Relaxed structures: SrCa5P3At3

Hydrostatic pressure was applied to SrCa5P3At3. The atoms and the lattice relaxed at each pressure.

SrCa5P3At3 (Cm), relaxed in optPBE-vdW (VASP):
{"group": "Cm", "cell": {"a": 7.592, "b": 13.15, "c": 8.108, "beta": 108.2}, "sites": [["At", "2a", 0.4927, 0, 0.5044], ["At", "4b", 0.0059, 0.1711, 0.5039], ["Ca", "2a", 0.2736, 0, 0.8164], ["Ca", "4b", 0.2256, 0.167, 0.1769], ["Ca", "4b", 0.2712, 0.3348, 0.8162], ["P", "2a", 0.0036, 0, 0.9952], ["P", "4b", 0.4958, 0.1692, 0.9953], ["Sr", "2a", 0.2332, 0.5, 0.1994]]}

SrCa5P3At3 (Cm), at 1.5 GPa, relaxed in r2SCAN (our DFT code):
{"group": "Cm", "cell": {"a": 7.49, "b": 12.972, "c": 7.945, "beta": 108.33}, "sites": [["At", "2a", 0.0078, 0.5, 0.4959], ["At", "4b", 0.494, 0.3287, 0.4959], ["Ca", "2a", 0.2274, 0.5, 0.1861], ["Ca", "4b", 0.2295, 0.1651, 0.1862], ["Ca", "4b", 0.2734, 0.3329, 0.8203], ["P", "2a", 0.4964, 0.5, 0.0046], ["P", "4b", 0.0042, 0.3308, 0.0048], ["Sr", "2a", 0.2663, 0, 0.7988]]}

SrCa5P3At3 (Cm), at 1.5 GPa, relaxed in PBEsol (our DFT code):
{"group": "Cm", "cell": {"a": 7.387, "b": 12.796, "c": 7.841, "beta": 108.32}, "sites": [["At", "2a", 0.4912, 0, 0.5039], ["At", "4b", 0.0065, 0.1716, 0.5044], ["Ca", "2a", 0.2716, 0, 0.8123], ["Ca", "4b", 0.2273, 0.1672, 0.1814], ["Ca", "4b", 0.2702, 0.3352, 0.8122], ["P", "2a", 0.0036, 0, 0.9959], ["P", "4b", 0.4958, 0.1691, 0.9949], ["Sr", "2a", 0.2339, 0.5, 0.2022]]}

SrCa5P3At3 (Cm), at 1.5 GPa, relaxed in optPBE-vdW (VASP):
{"group": "Cm", "cell": {"a": 7.503, "b": 12.995, "c": 7.968, "beta": 108.31}, "sites": [["At", "2a", 0.008, 0.5, 0.496], ["At", "4b", 0.4938, 0.3287, 0.4958], ["Ca", "2a", 0.2275, 0.5, 0.1861], ["Ca", "4b", 0.2294, 0.165, 0.1862], ["Ca", "4b", 0.2733, 0.3329, 0.8202], ["P", "2a", 0.4963, 0.5, 0.0046], ["P", "4b", 0.0043, 0.3308, 0.0049], ["Sr", "2a", 0.2664, 0, 0.7991]]}

SrCa5P3At3 (Cm), at 3 GPa, relaxed in r2SCAN (our DFT code):
{"group": "Cm", "cell": {"a": 7.416, "b": 12.845, "c": 7.831, "beta": 108.42}, "sites": [["At", "2a", 0.4917, 0, 0.5039], ["At", "4b", 0.0063, 0.1714, 0.5043], ["Ca", "2a", 0.2717, 0, 0.8119], ["Ca", "4b", 0.2275, 0.1671, 0.1821], ["Ca", "4b", 0.27, 0.3351, 0.8118], ["P", "2a", 0.0037, 0, 0.9956], ["P", "4b", 0.4957, 0.1692, 0.995], ["Sr", "2a", 0.234, 0.5, 0.2023]]}

SrCa5P3At3 (Cm), at 3 GPa, relaxed in PBEsol (our DFT code):
{"group": "Cm", "cell": {"a": 7.316, "b": 12.673, "c": 7.731, "beta": 108.41}, "sites": [["At", "2a", 0.4906, 0, 0.5037], ["At", "4b", 0.0068, 0.1718, 0.5046], ["Ca", "2a", 0.2706, 0, 0.8103], ["Ca", "4b", 0.2282, 0.1673, 0.1838], ["Ca", "4b", 0.2698, 0.3354, 0.8102], ["P", "2a", 0.0038, 0, 0.9963], ["P", "4b", 0.4957, 0.1691, 0.9946], ["Sr", "2a", 0.2341, 0.5, 0.2035]]}

SrCa5P3At3 (Cm), at 3 GPa, relaxed in optPBE-vdW (VASP):
{"group": "Cm", "cell": {"a": 7.427, "b": 12.863, "c": 7.853, "beta": 108.39}, "sites": [["At", "2a", 0.0086, 0.5, 0.4962], ["At", "4b", 0.4936, 0.3285, 0.4956], ["Ca", "2a", 0.2284, 0.5, 0.188], ["Ca", "4b", 0.2299, 0.1648, 0.1882], ["Ca", "4b", 0.2725, 0.3328, 0.8178], ["P", "2a", 0.4961, 0.5, 0.0043], ["P", "4b", 0.0044, 0.3308, 0.0052], ["Sr", "2a", 0.2661, 0, 0.7979]]}

SrCa5P3At3 (Cm), at 4.5 GPa, relaxed in r2SCAN (our DFT code):
{"group": "Cm", "cell": {"a": 7.351, "b": 12.733, "c": 7.734, "beta": 108.49}, "sites": [["At", "2a", 0.0087, 0.5, 0.4963], ["At", "4b", 0.4935, 0.3285, 0.4955], ["Ca", "2a", 0.2292, 0.5, 0.1898], ["Ca", "4b", 0.2304, 0.1647, 0.1899], ["Ca", "4b", 0.2718, 0.3328, 0.8159], ["P", "2a", 0.4961, 0.5, 0.0042], ["P", "4b", 0.0044, 0.3308, 0.0053], ["Sr", "2a", 0.2658, 0, 0.7966]]}

SrCa5P3At3 (Cm), at 4.5 GPa, relaxed in PBEsol (our DFT code):
{"group": "Cm", "cell": {"a": 7.254, "b": 12.565, "c": 7.636, "beta": 108.49}, "sites": [["At", "2a", 0.4902, 0, 0.5035], ["At", "4b", 0.007, 0.1719, 0.5047], ["Ca", "2a", 0.2697, 0, 0.8087], ["Ca", "4b", 0.229, 0.1675, 0.1857], ["Ca", "4b", 0.2694, 0.3357, 0.8085], ["P", "2a", 0.0041, 0, 0.9967], ["P", "4b", 0.4955, 0.1691, 0.9943], ["Sr", "2a", 0.2343, 0.5, 0.2046]]}

SrCa5P3At3 (Cm), at 4.5 GPa, relaxed in optPBE-vdW (VASP):
{"group": "Cm", "cell": {"a": 7.36, "b": 12.748, "c": 7.754, "beta": 108.47}, "sites": [["At", "2a", 0.009, 0.5, 0.4963], ["At", "4b", 0.4934, 0.3284, 0.4954], ["Ca", "2a", 0.2293, 0.5, 0.1897], ["Ca", "4b", 0.2303, 0.1645, 0.1899], ["Ca", "4b", 0.2717, 0.3327, 0.8158], ["P", "2a", 0.4959, 0.5, 0.004], ["P", "4b", 0.0045, 0.3307, 0.0054], ["Sr", "2a", 0.2659, 0, 0.7968]]}

SrCa5P3At3 (Cm), at 6 GPa, relaxed in r2SCAN (our DFT code):
{"group": "Cm", "cell": {"a": 7.294, "b": 12.633, "c": 7.648, "beta": 108.56}, "sites": [["At", "2a", 0.009, 0.5, 0.4964], ["At", "4b", 0.4934, 0.3284, 0.4953], ["Ca", "2a", 0.2299, 0.5, 0.1912], ["Ca", "4b", 0.2307, 0.1644, 0.1914], ["Ca", "4b", 0.2711, 0.3327, 0.8142], ["P", "2a", 0.4959, 0.5, 0.0039], ["P", "4b", 0.0045, 0.3307, 0.0055], ["Sr", "2a", 0.2656, 0, 0.7957]]}

SrCa5P3At3 (Cm), at 6 GPa, relaxed in PBEsol (our DFT code):
{"group": "Cm", "cell": {"a": 7.197, "b": 12.467, "c": 7.553, "beta": 108.55}, "sites": [["At", "2a", 0.4899, 0, 0.5034], ["At", "4b", 0.0072, 0.1719, 0.5049], ["Ca", "2a", 0.269, 0, 0.8072], ["Ca", "4b", 0.2296, 0.1676, 0.1874], ["Ca", "4b", 0.269, 0.3359, 0.807], ["P", "2a", 0.0043, 0, 0.9971], ["P", "4b", 0.4954, 0.1692, 0.994], ["Sr", "2a", 0.2345, 0.5, 0.2056]]}

SrCa5P3At3 (Cm), at 6 GPa, relaxed in optPBE-vdW (VASP):
{"group": "Cm", "cell": {"a": 7.301, "b": 12.645, "c": 7.667, "beta": 108.53}, "sites": [["At", "2a", 0.4906, 0, 0.5035], ["At", "4b", 0.0068, 0.1717, 0.5048], ["Ca", "2a", 0.2699, 0, 0.8088], ["Ca", "4b", 0.229, 0.1674, 0.1859], ["Ca", "4b", 0.2693, 0.3358, 0.8086], ["P", "2a", 0.0043, 0, 0.9964], ["P", "4b", 0.4953, 0.1693, 0.9943], ["Sr", "2a", 0.2342, 0.5, 0.2041]]}
